Relaxed structures: P-43m Cu3NbSe4(110) on Fm-3m Li2S(110)

1 cell of Cu3NbSe4(110) on 2 of Li2S(110), with [001] along [001]; the film is strained by +0.7% and +0.7% in the plane and −0.3% along its normal. The learned potential PET-MAD placed the film on the substrate, for up to three pairs of terminations. DFT then relaxed up to 6 Å on each side of the interface, with the rest of the substrate held and the rest of the film rigid, and the same atoms of each slab alone.

The interface (18 Cu, 36 Li, 6 Nb, 18 S and 24 Se atoms), relaxed in r2SCAN+rVV10:
102
Lattice="0 5.6598 0 -8.0042 0 0 0 0 56" pbc="T T F"
S -8 0 7.118
S -3.998 0 7.118
Li -6.001 1.264 7.188
Li -1.999 1.264 7.188
Li -6.001 4.395 7.182
Li -1.998 4.395 7.182
S -6.002 2.831 9.047
S -2 2.831 9.047
Li -4.002 1.399 9.089
Li 0 1.399 9.089
Li -4.002 4.262 9.09
Li 0 4.262 9.09
S -8.003 0 11.095
S -4.001 0 11.095
Li -6.003 1.413 11.078
Li -2.001 1.413 11.078
Li -6.001 4.248 11.077
Li -1.999 4.248 11.077
Li -4.002 1.415 13.069
Li 0 1.415 13.069
S -6.003 2.83 13.069
S -2.001 2.83 13.069
Li -4.002 4.245 13.069
Li 0 4.245 13.069
S -4.002 0 15.07
S 0 0 15.07
Li -6.003 1.415 15.07
Li -2.001 1.415 15.07
Li -6.003 4.245 15.07
Li -2.001 4.245 15.07
Li -4.002 1.415 17.071
Li 0 1.415 17.071
S -6.003 2.83 17.071
S -2.001 2.83 17.071
Li -4.002 4.245 17.071
Li 0 4.245 17.071
S -0.001 0 19.036
S -3.998 0 19.077
Li -6.002 1.414 19.064
Li -2 1.413 19.072
Li -6.004 4.248 19.064
Li -1.998 4.248 19.074
Li -7.999 1.393 21.031
Li -7.992 4.251 21.045
Li -4.006 1.442 21.061
S -5.995 2.836 21.07
S -2.003 2.834 21.115
Li -4.01 4.229 21.064
S -3.951 0.015 23.03
Li -6.108 1.333 22.965
Li -1.907 1.289 22.973
S 0 5.63 22.956
Li -6.053 4.285 23.106
Li -1.933 4.335 23.052
Cu -4.415 0.808 25.022
Se -5.95 2.681 25.153
Nb -6.101 1.225 27.108
Se -4.089 5.442 27.135
Se -0.053 5.477 27.096
Cu -6.089 4.075 27.197
Cu -4.103 1.233 29.094
Cu -0.089 1.19 29.077
Se -6.103 2.616 29.129
Se -2.088 2.618 29.062
Nb -2.09 1.198 31.057
Cu -2.091 4.024 31.06
Se -4.086 5.434 31.059
Se -0.095 5.443 31.057
Cu -4.085 1.203 33.038
Cu -0.085 1.203 33.04
Se -6.084 2.611 33.021
Se -2.085 2.612 33.058
Nb -6.092 1.198 35.02
Cu -6.093 4.024 35.023
Se -4.097 5.443 35.02
Se -0.084 5.434 35.022
Cu -4.087 1.203 37.004
Cu -0.083 1.203 37.001
Se -6.087 2.612 37.021
Se -2.082 2.611 36.984
Nb -2.09 1.198 38.984
Cu -2.091 4.024 38.986
Se -4.086 5.434 38.985
Se -0.095 5.443 38.983
Se -6.084 2.611 40.947
Cu -4.085 1.203 40.965
Cu -0.085 1.203 40.967
Se -2.085 2.612 40.984
Nb -6.092 1.198 42.947
Cu -6.093 4.024 42.949
Se -4.097 5.443 42.947
Se -0.084 5.434 42.948
Cu -0.116 1.244 44.891
Se -6.094 2.615 44.942
Se -2.131 2.594 44.928
Cu -4.108 1.159 44.953
Se -0.039 5.429 46.813
Nb -2.104 1.195 46.939
Cu -2.059 4.03 46.891
Se -4.043 5.432 46.934
Cu -7.992 1.444 48.423
Se -1.871 2.684 48.904

The strained slab of P-43m Cu3NbSe4(110) alone (18 Cu, 6 Nb and 24 Se atoms), relaxed in r2SCAN+rVV10:
48
Lattice="0 5.6598 0 -8.0042 0 0 0 0 38.4" pbc="T T F"
Se -5.879 2.678 7.302
Cu -4.018 1.385 7.73
Nb -6.091 1.202 9.275
Cu -6.037 4.03 9.318
Se -0.027 5.429 9.263
Se -4.025 5.429 9.392
Cu -0.087 1.157 11.246
Cu -4.118 1.24 11.307
Se -6.118 2.605 11.294
Se -2.08 2.61 11.261
Nb -2.08 1.192 13.255
Cu -2.081 4.018 13.257
Se -4.076 5.428 13.256
Se -0.085 5.437 13.254
Cu -4.075 1.197 15.235
Cu -0.075 1.197 15.238
Se -6.074 2.605 15.218
Se -2.075 2.606 15.255
Nb -6.082 1.192 17.218
Cu -6.083 4.018 17.22
Se -4.087 5.437 17.218
Se -0.074 5.428 17.219
Cu -4.077 1.197 19.201
Cu -0.073 1.197 19.199
Se -6.077 2.606 19.218
Se -2.072 2.605 19.181
Nb -2.08 1.192 21.181
Cu -2.081 4.018 21.183
Se -4.076 5.428 21.182
Se -0.085 5.437 21.181
Se -6.074 2.605 23.145
Cu -4.075 1.197 23.162
Cu -0.075 1.197 23.164
Se -2.075 2.606 23.182
Nb -6.082 1.192 25.144
Cu -6.083 4.018 25.146
Se -4.087 5.437 25.144
Se -0.074 5.428 25.145
Cu -0.105 1.238 27.088
Se -6.084 2.609 27.139
Se -2.12 2.588 27.125
Cu -4.098 1.153 27.151
Se -0.029 5.423 29.011
Nb -2.094 1.19 29.136
Cu -2.049 4.024 29.088
Se -4.033 5.426 29.131
Cu -7.982 1.438 30.62
Se -1.861 2.679 31.102
